Relaxed structures: F-43m SiC(111)A on P42/nmc HfO2(101)

8 cells of SiC(111)A on 3 of HfO2(101), with [10-1] along [10-1]; the film is strained by +1.8% and +0.3% in the plane and −0.1% along its normal. The learned potential PET-MAD placed the film on the substrate, for up to three pairs of terminations. DFT then relaxed up to 6 Å on each side of the interface, with the rest of the substrate held and the rest of the film rigid, and the same atoms of each slab alone.

The interface (72 C, 42 Hf, 84 O and 72 Si atoms), relaxed in r2SCAN+rVV10:
270
Lattice="0 6.265 0 -10.6927 0 0 0 0 56" pbc="T T F"
O -8.926 5.683 6.607
O -5.362 5.683 6.607
O -1.798 5.683 6.607
O -7.128 2.238 6.811
O -3.564 2.238 6.811
O 0 2.238 6.811
Hf -8.917 1.302 7.442
Hf -5.352 1.302 7.442
Hf -1.788 1.302 7.442
Hf -10.681 4.524 7.538
Hf -7.116 4.524 7.538
Hf -3.552 4.524 7.538
O -8.907 3.644 8.123
O -5.343 3.644 8.123
O -1.778 3.644 8.123
O -7.134 0.114 8.367
O -3.57 0.114 8.367
O -0.006 0.114 8.367
O -8.915 1.509 9.509
O -5.35 1.509 9.509
O -1.786 1.509 9.509
O -10.691 4.261 9.772
O -7.126 4.261 9.772
O -3.562 4.261 9.772
Hf -10.692 0.277 10.412
Hf -7.127 0.277 10.412
Hf -3.563 0.277 10.412
Hf -8.911 3.38 10.367
Hf -5.347 3.38 10.367
Hf -1.783 3.38 10.367
O -8.91 5.679 10.995
O -5.346 5.679 10.995
O -1.782 5.679 10.995
O -7.128 2.149 11.262
O -3.564 2.149 11.262
O 0 2.149 11.262
O -8.911 3.565 12.452
O -5.346 3.565 12.452
O -1.782 3.565 12.452
O -7.128 0.022 12.736
O -3.564 0.022 12.736
O 0 0.022 12.736
Hf -7.128 2.3 13.327
Hf -3.564 2.3 13.327
Hf 0 2.3 13.327
Hf -8.911 5.433 13.327
Hf -5.346 5.433 13.327
Hf -1.782 5.433 13.327
O -8.911 1.446 13.917
O -5.346 1.446 13.917
O -1.782 1.446 13.917
O -7.128 4.168 14.202
O -3.564 4.168 14.202
O 0 4.168 14.202
O -8.911 5.593 15.383
O -5.346 5.593 15.383
O -1.782 5.593 15.383
O -7.128 2.05 15.667
O -3.564 2.05 15.667
O 0 2.05 15.667
Hf -8.911 1.196 16.258
Hf -5.346 1.196 16.258
Hf -1.782 1.196 16.258
Hf -7.128 4.328 16.258
Hf -3.564 4.328 16.258
Hf 0 4.328 16.258
O -8.911 3.474 16.849
O -5.346 3.474 16.849
O -1.782 3.474 16.849
O -7.128 6.196 17.133
O -3.564 6.196 17.133
O 0 6.196 17.133
O -8.911 1.356 18.314
O -5.346 1.356 18.314
O -1.782 1.356 18.314
O -7.128 4.077 18.598
O -3.564 4.077 18.598
O 0 4.077 18.598
Hf -7.128 0.091 19.189
Hf -3.564 0.091 19.189
Hf 0 0.091 19.189
Hf -8.911 3.223 19.189
Hf -5.346 3.223 19.189
Hf -1.782 3.223 19.189
O -8.911 5.502 19.78
O -5.346 5.502 19.78
O -1.782 5.502 19.78
O -7.128 1.959 20.064
O -3.564 1.959 20.064
O 0 1.959 20.064
O -5.259 3.353 21.241
O -8.968 3.427 21.309
O -1.782 3.35 21.253
O -7.122 6.121 21.5
O -0.05 6.084 21.595
O -3.488 6.219 21.58
Hf -10.648 2.127 22.062
Hf -3.544 2.149 22.126
Hf -5.307 5.258 22.093
Hf -7.186 2.123 22.17
Hf -1.816 5.209 22.235
Hf -8.882 5.346 22.195
O -8.94 1.221 22.63
O -5.397 1.174 22.728
O -6.978 4.079 22.892
O -3.538 4.061 22.902
O -1.629 1.416 23.032
O -0.191 3.891 23.174
O -8.87 5.092 24.207
O -5.225 5.348 24.248
O -2.231 5.568 24.239
O -3.787 2.174 24.278
O -7.109 2.107 24.421
Hf -5.416 1.125 24.911
Hf -7.058 4.22 24.939
Hf -3.529 4.089 25.006
Hf -1.66 1.122 25.141
Hf -10.512 3.979 25.153
O -10.355 1.943 25.404
O -1.787 3.235 25.471
O -5.544 3.131 26.075
O -0.533 5.754 26.124
O -3.441 0.795 26.174
O -6.58 6.001 26.157
O -8.635 3.837 26.269
Hf -8.8 1.235 27.156
Si -5.831 2.866 27.83
Si -0.648 5.777 27.835
Si -6.112 5.955 27.85
Si -3.453 1.053 27.86
Si -8.677 4.232 27.93
Si -0.757 2.759 28.144
C -1.573 1.105 28.301
C -6.937 1.342 28.254
C -9.533 5.838 28.32
C -4.165 2.628 28.388
C -9.634 2.721 28.431
C -6.896 4.329 28.398
C -1.503 4.318 28.405
C -4.401 5.876 28.363
Si -6.893 1.235 30.202
Si -4.199 2.725 30.213
Si -1.58 4.311 30.247
Si -4.28 5.837 30.195
Si -9.547 5.875 30.249
Si -1.573 1.147 30.291
Si -9.587 2.733 30.324
Si -6.879 4.318 30.291
C -7.766 5.904 30.847
C -10.466 1.154 30.876
C -5.119 1.175 30.88
C -2.421 2.728 30.878
C -7.794 2.76 30.883
C -10.461 4.32 30.897
C -5.107 4.279 30.883
C -2.473 5.866 30.858
Si -5.112 1.175 32.749
Si -10.455 1.167 32.776
Si -7.776 2.743 32.776
Si -2.432 2.738 32.766
Si -10.45 4.313 32.773
Si -5.105 4.302 32.761
Si -7.771 5.882 32.758
Si -2.443 5.874 32.76
C -8.664 1.175 33.384
C -3.318 1.175 33.384
C -5.991 2.741 33.384
C -0.645 2.741 33.384
C -8.664 4.307 33.384
C -3.318 4.307 33.384
C -5.991 5.874 33.384
C -0.645 5.874 33.384
Si -8.668 1.175 35.271
Si -3.322 1.175 35.271
Si -5.995 2.741 35.271
Si -0.649 2.741 35.271
Si -8.668 4.307 35.271
Si -3.322 4.307 35.271
Si -5.995 5.873 35.271
Si -0.649 5.873 35.271
C -6.882 1.175 35.892
C -1.536 1.175 35.892
C -9.555 2.741 35.892
C -4.209 2.741 35.892
C -6.882 4.307 35.892
C -1.536 4.307 35.892
C -9.555 5.874 35.892
C -4.209 5.874 35.892
Si -6.886 1.175 37.779
Si -1.54 1.175 37.779
Si -9.559 2.741 37.779
Si -4.213 2.741 37.779
Si -6.886 4.307 37.779
Si -1.54 4.307 37.779
Si -9.559 5.873 37.779
Si -4.213 5.873 37.779
C -10.446 1.175 38.401
C -5.1 1.175 38.401
C -7.773 2.741 38.401
C -2.427 2.741 38.401
C -10.446 4.307 38.401
C -5.1 4.307 38.401
C -7.773 5.874 38.401
C -2.427 5.874 38.401
Si -10.45 1.175 40.288
Si -5.104 1.175 40.288
Si -7.777 2.741 40.288
Si -2.431 2.741 40.288
Si -10.45 4.307 40.288
Si -5.104 4.307 40.288
Si -7.777 5.873 40.288
Si -2.431 5.873 40.288
C -8.664 1.175 40.909
C -3.318 1.175 40.909
C -5.991 2.741 40.909
C -0.645 2.741 40.909
C -8.664 4.307 40.909
C -3.318 4.307 40.909
C -5.991 5.874 40.909
C -0.645 5.874 40.909
Si -8.668 1.175 42.796
Si -3.322 1.175 42.796
Si -5.995 2.741 42.796
Si -0.649 2.741 42.796
Si -8.668 4.307 42.796
Si -3.322 4.307 42.796
Si -5.995 5.873 42.796
Si -0.649 5.873 42.796
C -6.882 1.175 43.417
C -1.536 1.175 43.417
C -9.555 2.741 43.417
C -4.209 2.741 43.417
C -6.882 4.307 43.417
C -1.536 4.307 43.417
C -9.555 5.874 43.417
C -4.209 5.874 43.417
Si -6.883 1.162 45.311
Si -1.538 1.185 45.312
Si -9.553 2.743 45.283
Si -4.19 2.744 45.314
Si -6.885 4.318 45.312
Si -1.536 4.295 45.311
Si -9.536 5.877 45.314
Si -4.207 5.875 45.283
C -10.431 1.189 45.872
C -5.084 1.169 45.872
C -7.772 2.74 45.868
C -10.43 4.301 45.872
C -5.085 4.322 45.872
C -2.425 5.872 45.868
C -2.413 2.744 46.043
C -7.76 5.876 46.043
Si -10.475 1.093 47.75
Si -7.649 2.744 47.743
Si -5.129 4.225 47.75
Si -2.303 5.876 47.743
Si -5.132 1.268 47.752
Si -10.478 4.401 47.752
Si -2.41 2.743 48.089
Si -7.757 5.875 48.089
C -5.956 2.747 48.284
C -0.61 5.88 48.284
C -3.347 1.073 48.438
C -8.691 1.285 48.444
C -0.511 2.748 48.436
C -8.693 4.205 48.438
C -3.344 4.418 48.444
C -5.857 5.88 48.436
Si -9.529 2.743 49.345
Si -4.182 5.876 49.345

The strained slab of F-43m SiC(111)A alone (72 C and 72 Si atoms), relaxed in r2SCAN+rVV10:
144
Lattice="0 6.265 0 -10.6927 0 0 0 0 34.56" pbc="T T F"
Si -3.331 1.288 6.656
Si -5.917 2.802 6.651
Si -0.571 2.906 6.651
Si -8.677 4.42 6.656
Si -0.571 5.935 6.651
Si -5.918 6.039 6.651
C -6.813 1.288 6.902
C -1.483 1.288 6.922
C -4.166 2.83 6.9
C -9.512 2.878 6.9
C -6.83 4.42 6.922
C -1.466 4.421 6.902
C -9.512 5.963 6.9
C -4.166 6.011 6.9
Si -6.838 1.288 8.786
Si -9.486 2.84 8.783
Si -4.139 2.869 8.783
Si -1.491 4.421 8.786
Si -9.485 6.002 8.783
Si -4.139 5.972 8.783
Si -1.475 1.289 8.883
Si -6.821 4.421 8.883
C -10.377 1.288 9.434
C -7.706 2.854 9.434
C -2.36 2.855 9.434
C -5.031 4.421 9.434
C -7.706 5.988 9.434
C -2.359 5.987 9.434
C -5.034 1.288 9.456
C -10.38 4.421 9.455
Si -10.371 1.289 11.334
Si -5.025 1.289 11.318
Si -7.699 2.855 11.334
Si -2.352 2.856 11.334
Si -10.372 4.421 11.318
Si -5.024 4.421 11.334
Si -7.699 5.988 11.334
Si -2.352 5.987 11.334
C -8.583 1.289 11.949
C -3.236 1.289 11.949
C -5.91 2.855 11.949
C -0.563 2.855 11.949
C -8.583 4.421 11.949
C -3.236 4.421 11.949
C -5.91 5.988 11.949
C -0.563 5.988 11.949
Si -8.587 1.289 13.836
Si -3.241 1.289 13.836
Si -5.914 2.855 13.836
Si -0.568 2.855 13.836
Si -8.587 4.421 13.836
Si -3.241 4.421 13.836
Si -5.914 5.988 13.836
Si -0.568 5.988 13.836
C -6.801 1.289 14.457
C -1.454 1.289 14.457
C -9.474 2.855 14.457
C -4.128 2.855 14.457
C -6.801 4.421 14.457
C -1.454 4.421 14.457
C -9.474 5.988 14.457
C -4.128 5.988 14.457
Si -6.805 1.289 16.344
Si -1.459 1.289 16.344
Si -9.478 2.855 16.344
Si -4.132 2.855 16.344
Si -6.805 4.421 16.344
Si -1.459 4.421 16.344
Si -9.478 5.988 16.344
Si -4.132 5.988 16.344
C -10.365 1.289 16.965
C -5.019 1.289 16.965
C -7.692 2.855 16.965
C -2.345 2.855 16.965
C -10.365 4.421 16.965
C -5.019 4.421 16.965
C -7.692 5.988 16.965
C -2.345 5.988 16.965
Si -10.369 1.289 18.852
Si -5.023 1.289 18.852
Si -7.696 2.855 18.852
Si -2.35 2.855 18.852
Si -10.369 4.421 18.852
Si -5.023 4.421 18.852
Si -7.696 5.988 18.852
Si -2.35 5.988 18.852
C -8.583 1.289 19.473
C -3.236 1.289 19.473
C -5.91 2.855 19.473
C -0.563 2.855 19.473
C -8.583 4.421 19.473
C -3.236 4.421 19.473
C -5.91 5.988 19.473
C -0.563 5.988 19.473
Si -8.587 1.289 21.36
Si -3.241 1.289 21.36
Si -5.914 2.855 21.36
Si -0.568 2.855 21.36
Si -8.587 4.421 21.36
Si -3.241 4.421 21.36
Si -5.914 5.988 21.36
Si -0.568 5.988 21.36
C -6.801 1.289 21.981
C -1.454 1.289 21.981
C -9.474 2.855 21.981
C -4.128 2.855 21.981
C -6.801 4.421 21.981
C -1.454 4.421 21.981
C -9.474 5.988 21.981
C -4.128 5.988 21.981
Si -9.472 2.857 23.847
Si -4.126 5.99 23.847
Si -6.801 1.277 23.876
Si -1.457 1.3 23.877
Si -4.108 2.858 23.879
Si -6.803 4.432 23.877
Si -1.455 4.409 23.876
Si -9.455 5.991 23.879
C -10.35 1.304 24.436
C -5.003 1.283 24.437
C -7.69 2.854 24.433
C -10.349 4.416 24.437
C -5.003 4.436 24.436
C -2.344 5.986 24.433
C -2.332 2.858 24.608
C -7.678 5.99 24.608
Si -10.394 1.207 26.314
Si -5.05 1.382 26.316
Si -7.568 2.858 26.308
Si -5.048 4.339 26.314
Si -10.397 4.515 26.316
Si -2.222 5.99 26.308
Si -2.329 2.857 26.654
Si -7.675 5.989 26.654
C -5.875 2.861 26.849
C -0.528 5.994 26.849
C -3.265 1.187 27.003
C -8.609 1.4 27.009
C -0.43 2.862 27.001
C -8.612 4.319 27.003
C -3.263 4.532 27.009
C -5.776 5.994 27.001
Si -9.447 2.857 27.91
Si -4.101 5.99 27.91

The interface (72 C, 42 Hf, 84 O and 72 Si atoms), relaxed in r2SCAN+rVV10:
270
Lattice="0 6.265 0 -10.6927 0 0 0 0 56" pbc="T T F"
O -8.926 5.683 6.933
O -5.362 5.683 6.933
O -1.798 5.683 6.933
O -7.128 2.238 7.136
O -3.564 2.238 7.136
O 0 2.238 7.136
Hf -8.917 1.302 7.767
Hf -5.352 1.302 7.767
Hf -1.788 1.302 7.767
Hf -10.681 4.524 7.864
Hf -7.116 4.524 7.864
Hf -3.552 4.524 7.864
O -8.907 3.644 8.448
O -5.343 3.644 8.448
O -1.778 3.644 8.448
O -7.134 0.114 8.693
O -3.57 0.114 8.693
O -0.006 0.114 8.693
O -8.915 1.509 9.835
O -5.35 1.509 9.835
O -1.786 1.509 9.835
O -10.691 4.261 10.098
O -7.126 4.261 10.098
O -3.562 4.261 10.098
Hf -10.692 0.277 10.737
Hf -7.127 0.277 10.737
Hf -3.563 0.277 10.737
Hf -8.911 3.38 10.693
Hf -5.347 3.38 10.693
Hf -1.783 3.38 10.693
O -8.91 5.679 11.32
O -5.346 5.679 11.32
O -1.782 5.679 11.32
O -7.128 2.149 11.587
O -3.564 2.149 11.587
O 0 2.149 11.587
O -8.911 3.565 12.777
O -5.346 3.565 12.777
O -1.782 3.565 12.777
O -7.128 0.022 13.062
O -3.564 0.022 13.062
O 0 0.022 13.062
Hf -7.128 2.3 13.652
Hf -3.564 2.3 13.652
Hf 0 2.3 13.652
Hf -8.911 5.433 13.652
Hf -5.346 5.433 13.652
Hf -1.782 5.433 13.652
O -8.911 1.446 14.243
O -5.346 1.446 14.243
O -1.782 1.446 14.243
O -7.128 4.168 14.527
O -3.564 4.168 14.527
O 0 4.168 14.527
O -8.911 5.593 15.709
O -5.346 5.593 15.709
O -1.782 5.593 15.709
O -7.128 2.05 15.993
O -3.564 2.05 15.993
O 0 2.05 15.993
Hf -8.911 1.196 16.584
Hf -5.346 1.196 16.584
Hf -1.782 1.196 16.584
Hf -7.128 4.328 16.584
Hf -3.564 4.328 16.584
Hf 0 4.328 16.584
O -8.911 3.474 17.174
O -5.346 3.474 17.174
O -1.782 3.474 17.174
O -7.128 6.196 17.458
O -3.564 6.196 17.458
O 0 6.196 17.458
O -8.911 1.356 18.64
O -5.346 1.356 18.64
O -1.782 1.356 18.64
O -7.128 4.077 18.924
O -3.564 4.077 18.924
O 0 4.077 18.924
Hf -7.128 0.091 19.515
Hf -3.564 0.091 19.515
Hf 0 0.091 19.515
Hf -8.911 3.223 19.515
Hf -5.346 3.223 19.515
Hf -1.782 3.223 19.515
O -8.911 5.502 20.105
O -5.346 5.502 20.105
O -1.782 5.502 20.105
O -7.128 1.959 20.39
O -3.564 1.959 20.39
O 0 1.959 20.39
O -8.903 3.325 21.594
O -5.336 3.425 21.57
O -1.822 3.42 21.555
O -3.529 6.112 21.84
O -10.677 6.093 21.88
O -7.184 6.095 21.945
Hf -0.007 2.059 22.396
Hf -3.548 2.18 22.397
Hf -1.786 5.282 22.443
Hf -7.104 2.057 22.514
Hf -5.343 5.29 22.502
Hf -8.897 5.14 22.568
O -5.265 1.258 22.921
O -1.776 1.383 23.123
O -9.028 1.195 23.254
O 0.001 3.912 23.285
O -7.14 3.902 23.376
O -3.61 4.056 23.384
O -1.597 5.545 24.505
O -5.636 5.461 24.558
O -7.065 1.706 24.719
O -8.915 5.181 24.685
O -3.62 0.613 25.25
Hf -0.297 4.184 25.281
Hf -8.853 0.884 25.449
O -10.435 2.177 25.401
Hf -3.533 4.643 25.407
O -2.065 3.169 25.485
Hf -6.983 4.03 25.52
O -5.038 3.048 25.711
Hf -5.482 0.909 25.776
Hf -1.676 1.114 25.838
C -10.439 0.066 26.794
C -5.194 4.161 26.777
O -7.476 5.845 26.777
O -7.833 2.539 26.879
O -2.346 5.513 26.965
O -10.256 4.732 27.094
Si -2.324 2.256 28.428
Si -5.013 0.833 28.504
Si -7.615 5.617 28.511
Si -10.373 0.766 28.563
Si -7.708 2.455 28.563
Si -5.021 3.934 28.585
Si -2.375 5.483 28.625
Si -10.346 4.082 28.691
C -8.56 0.861 29.141
C -0.493 2.42 29.089
C -3.212 3.883 29.148
C -8.539 4.043 29.15
C -3.235 0.774 29.226
C -5.934 2.399 29.19
C -5.886 5.526 29.188
C -0.603 5.544 29.309
Si -0.525 2.407 31.043
Si -8.551 0.842 31.059
Si -3.229 0.815 31.078
Si -5.896 2.393 31.07
Si -3.213 3.927 31.051
Si -8.539 3.996 31.072
Si -5.882 5.529 31.069
Si -0.563 5.542 31.14
C -6.772 0.828 31.694
C -1.43 0.855 31.7
C -9.43 2.413 31.672
C -4.108 2.384 31.693
C -6.768 3.966 31.701
C -1.428 3.95 31.697
C -9.444 5.546 31.696
C -4.097 5.505 31.695
Si -6.766 0.833 33.581
Si -1.419 0.833 33.581
Si -9.439 2.399 33.581
Si -4.092 2.399 33.581
Si -6.766 3.965 33.581
Si -1.419 3.965 33.581
Si -9.439 5.532 33.581
Si -4.092 5.532 33.581
C -10.325 0.833 34.202
C -4.979 0.833 34.202
C -7.652 2.399 34.202
C -2.306 2.399 34.202
C -10.325 3.966 34.202
C -4.979 3.966 34.202
C -7.652 5.532 34.202
C -2.306 5.532 34.202
Si -10.33 0.833 36.089
Si -4.983 0.833 36.089
Si -7.657 2.399 36.089
Si -2.31 2.399 36.089
Si -10.33 3.965 36.089
Si -4.983 3.965 36.089
Si -7.657 5.532 36.089
Si -2.31 5.532 36.089
C -8.543 0.833 36.71
C -3.197 0.833 36.71
C -5.87 2.399 36.71
C -0.524 2.399 36.71
C -8.543 3.966 36.71
C -3.197 3.966 36.71
C -5.87 5.532 36.71
C -0.524 5.532 36.71
Si -8.548 0.833 38.597
Si -3.201 0.833 38.597
Si -5.874 2.399 38.597
Si -0.528 2.399 38.597
Si -8.548 3.965 38.597
Si -3.201 3.965 38.597
Si -5.874 5.532 38.597
Si -0.528 5.532 38.597
C -6.761 0.833 39.218
C -1.415 0.833 39.218
C -9.434 2.399 39.218
C -4.088 2.399 39.218
C -6.761 3.966 39.218
C -1.415 3.966 39.218
C -9.434 5.532 39.218
C -4.088 5.532 39.218
Si -6.766 0.833 41.105
Si -1.419 0.833 41.105
Si -9.439 2.399 41.105
Si -4.092 2.399 41.105
Si -6.766 3.965 41.105
Si -1.419 3.965 41.105
Si -9.439 5.532 41.105
Si -4.092 5.532 41.105
C -10.325 0.833 41.726
C -4.979 0.833 41.726
C -7.652 2.399 41.726
C -2.306 2.399 41.726
C -10.325 3.966 41.726
C -4.979 3.966 41.726
C -7.652 5.532 41.726
C -2.306 5.532 41.726
Si -10.33 0.833 43.613
Si -4.983 0.833 43.613
Si -7.657 2.399 43.613
Si -2.31 2.399 43.613
Si -10.33 3.965 43.613
Si -4.983 3.965 43.613
Si -7.657 5.532 43.613
Si -2.31 5.532 43.613
C -8.543 0.833 44.234
C -3.197 0.833 44.234
C -5.87 2.399 44.234
C -0.524 2.399 44.234
C -8.543 3.966 44.234
C -3.197 3.966 44.234
C -5.87 5.532 44.234
C -0.524 5.532 44.234
Si -8.542 0.844 46.124
Si -3.197 0.82 46.125
Si -5.861 2.399 46.117
Si -0.501 2.398 46.124
Si -8.543 3.953 46.125
Si -3.196 3.977 46.124
Si -5.848 5.531 46.124
Si -0.515 5.532 46.117
C -6.758 0.812 46.725
C -1.412 0.855 46.726
C -9.418 2.399 46.719
C -4.05 2.4 46.725
C -1.412 3.945 46.725
C -6.759 3.987 46.726
C -9.396 5.532 46.725
C -4.072 5.531 46.719
Si -1.273 0.621 48.613
Si -6.631 1.037 48.618
Si -4.286 2.402 48.626
Si -6.619 3.753 48.613
Si -1.284 4.17 48.618
Si -9.632 5.534 48.626
Si -9.415 2.401 48.692
Si -4.069 5.534 48.692
C -4.935 0.812 49.114
C -10.278 0.858 49.123
C -7.655 2.401 49.122
C -10.281 3.945 49.114
C -4.932 3.99 49.123
C -2.309 5.534 49.122

The strained slab of F-43m SiC(111)A alone (72 C and 72 Si atoms), relaxed in r2SCAN+rVV10:
144
Lattice="0 6.265 0 -10.6927 0 0 0 0 35.84" pbc="T T F"
C -9.598 2.793 7.052
C -4.252 5.926 7.052
Si -5.042 1.043 8.119
Si -10.389 1.412 8.118
Si -8.017 2.794 8.123
Si -10.389 4.176 8.119
Si -5.042 4.545 8.118
Si -2.67 5.926 8.122
C -6.032 2.794 8.47
C -0.685 5.926 8.47
Si -2.478 2.794 8.681
Si -7.824 5.926 8.682
C -8.691 1.206 8.944
C -3.345 1.249 8.945
C -0.713 2.794 8.948
C -3.345 4.338 8.944
C -8.691 4.382 8.945
C -6.059 5.926 8.947
Si -6.024 2.794 10.637
Si -0.679 5.927 10.637
Si -8.698 1.227 10.802
Si -3.352 1.229 10.802
Si -0.681 2.795 10.803
Si -8.699 4.361 10.803
Si -3.352 4.359 10.802
Si -6.028 5.927 10.802
C -6.901 1.244 11.377
C -1.555 1.212 11.377
C -9.584 2.794 11.399
C -4.256 2.795 11.377
C -6.901 4.344 11.377
C -1.555 4.377 11.377
C -9.603 5.927 11.377
C -4.238 5.927 11.399
Si -6.903 1.228 13.274
Si -1.557 1.228 13.274
Si -9.576 2.795 13.274
Si -4.23 2.795 13.274
Si -6.903 4.361 13.274
Si -1.557 4.361 13.274
Si -9.576 5.927 13.274
Si -4.23 5.927 13.274
C -10.463 1.228 13.896
C -5.117 1.228 13.896
C -7.79 2.795 13.896
C -2.444 2.795 13.896
C -10.463 4.361 13.896
C -5.117 4.361 13.896
C -7.79 5.927 13.896
C -2.444 5.927 13.896
Si -10.467 1.228 15.783
Si -5.121 1.228 15.783
Si -7.794 2.795 15.783
Si -2.448 2.795 15.783
Si -10.467 4.361 15.783
Si -5.121 4.361 15.783
Si -7.794 5.927 15.783
Si -2.448 5.927 15.783
C -8.681 1.228 16.404
C -3.335 1.228 16.404
C -6.008 2.795 16.404
C -0.662 2.795 16.404
C -8.681 4.361 16.404
C -3.335 4.361 16.404
C -6.008 5.927 16.404
C -0.662 5.927 16.404
Si -8.685 1.228 18.291
Si -3.339 1.228 18.291
Si -6.012 2.795 18.291
Si -0.666 2.795 18.291
Si -8.685 4.361 18.291
Si -3.339 4.361 18.291
Si -6.012 5.927 18.291
Si -0.666 5.927 18.291
C -6.899 1.228 18.912
C -1.553 1.228 18.912
C -9.572 2.795 18.912
C -4.226 2.795 18.912
C -6.899 4.361 18.912
C -1.553 4.361 18.912
C -9.572 5.927 18.912
C -4.226 5.927 18.912
Si -6.903 1.228 20.799
Si -1.557 1.228 20.799
Si -9.576 2.795 20.799
Si -4.23 2.795 20.799
Si -6.903 4.361 20.799
Si -1.557 4.361 20.799
Si -9.576 5.927 20.799
Si -4.23 5.927 20.799
C -10.463 1.228 21.42
C -5.117 1.228 21.42
C -7.79 2.795 21.42
C -2.444 2.795 21.42
C -10.463 4.361 21.42
C -5.117 4.361 21.42
C -7.79 5.927 21.42
C -2.444 5.927 21.42
Si -10.467 1.228 23.307
Si -5.121 1.228 23.307
Si -7.794 2.795 23.307
Si -2.448 2.795 23.307
Si -10.467 4.361 23.307
Si -5.121 4.361 23.307
Si -7.794 5.927 23.307
Si -2.448 5.927 23.307
C -8.681 1.228 23.928
C -3.335 1.228 23.928
C -6.008 2.795 23.928
C -0.662 2.795 23.928
C -8.681 4.361 23.928
C -3.335 4.361 23.928
C -6.008 5.927 23.928
C -0.662 5.927 23.928
Si -8.68 1.24 25.818
Si -3.334 1.216 25.819
Si -5.999 2.794 25.811
Si -0.639 2.794 25.818
Si -8.681 4.348 25.819
Si -3.334 4.372 25.818
Si -5.986 5.926 25.818
Si -0.653 5.927 25.811
C -6.896 1.208 26.419
C -1.55 1.25 26.42
C -9.556 2.794 26.412
C -4.188 2.795 26.418
C -1.55 4.34 26.419
C -6.896 4.383 26.42
C -9.534 5.928 26.418
C -4.21 5.927 26.412
Si -1.411 1.016 28.307
Si -6.769 1.433 28.312
Si -4.424 2.797 28.319
Si -6.757 4.149 28.307
Si -1.422 4.565 28.312
Si -9.77 5.93 28.319
Si -9.553 2.797 28.386
Si -4.207 5.929 28.386
C -5.072 1.208 28.807
C -10.416 1.253 28.817
C -7.793 2.797 28.816
C -10.419 4.34 28.807
C -5.07 4.386 28.817
C -2.447 5.929 28.816
